Relaxed crystal structures

Ni3CoO4 (R-3m), relaxed in r2SCAN+U:
{"group": "R-3m", "cell": {"a": 2.975, "c": 29.035}, "sites": [["Co", "3a", 0, 0, 0], ["Ni", "3b", 0, 0, 0.5], ["Ni", "6c", 0, 0, 0.2494], ["O", "6c", 0, 0, 0.376], ["O", "6c", 0, 0, 0.1253]]}

Li2CoO3 (Immm), relaxed in r2SCAN+U:
{"group": "Immm", "cell": {"a": 2.796, "b": 8.698, "c": 3.912}, "sites": [["Co", "2a", 0, 0, 0], ["Li", "4g", 0, 0.3329, 0], ["O", "2c", 0.5, 0.5, 0], ["O", "4h", 0, 0.3555, 0.5]]}

CuCo3O4 (C2/m), relaxed in r2SCAN+U:
{"group": "C2/m", "cell": {"a": 5.395, "b": 2.921, "c": 10.917, "beta": 115.09}, "sites": [["Cu", "2a", 0, 0, 0], ["Co", "2c", 0, 0, 0.5], ["Co", "4i", 0.4529, 0, 0.2523], ["O", "4i", 0.6675, 0, 0.133], ["O", "4i", 0.2286, 0, 0.3762]]}

LiCo3O4 (C2/m), relaxed in r2SCAN+U:
{"group": "C2/m", "cell": {"a": 5.897, "b": 5.928, "c": 5.081, "beta": 124.28}, "sites": [["Li", "2a", 0, 0, 0], ["Co", "2b", 0, 0.5, 0], ["Co", "4h", 0, 0.2544, 0.5], ["O", "4e", 0.25, 0.25, 0], ["O", "4i", 0.2618, 0, 0.5334]]}

Ni3CoO4 (I4/mmm), relaxed in r2SCAN+U:
{"group": "I4/mmm", "cell": {"a": 4.201, "c": 8.414}, "sites": [["Co", "2a", 0, 0, 0], ["Ni", "2b", 0, 0, 0.5], ["Ni", "4d", 0, 0.5, 0.25], ["O", "4c", 0, 0.5, 0], ["O", "4e", 0, 0, 0.2533]]}

Ni3CoO4 (Cmmm), relaxed in r2SCAN+U:
{"group": "Cmmm", "cell": {"a": 5.934, "b": 8.41, "c": 2.975}, "sites": [["Co", "2a", 0, 0, 0], ["Ni", "2b", 0.5, 0, 0], ["Ni", "4f", 0.25, 0.25, 0.5], ["O", "4i", 0, 0.2519, 0], ["O", "4h", 0.2525, 0, 0.5]]}
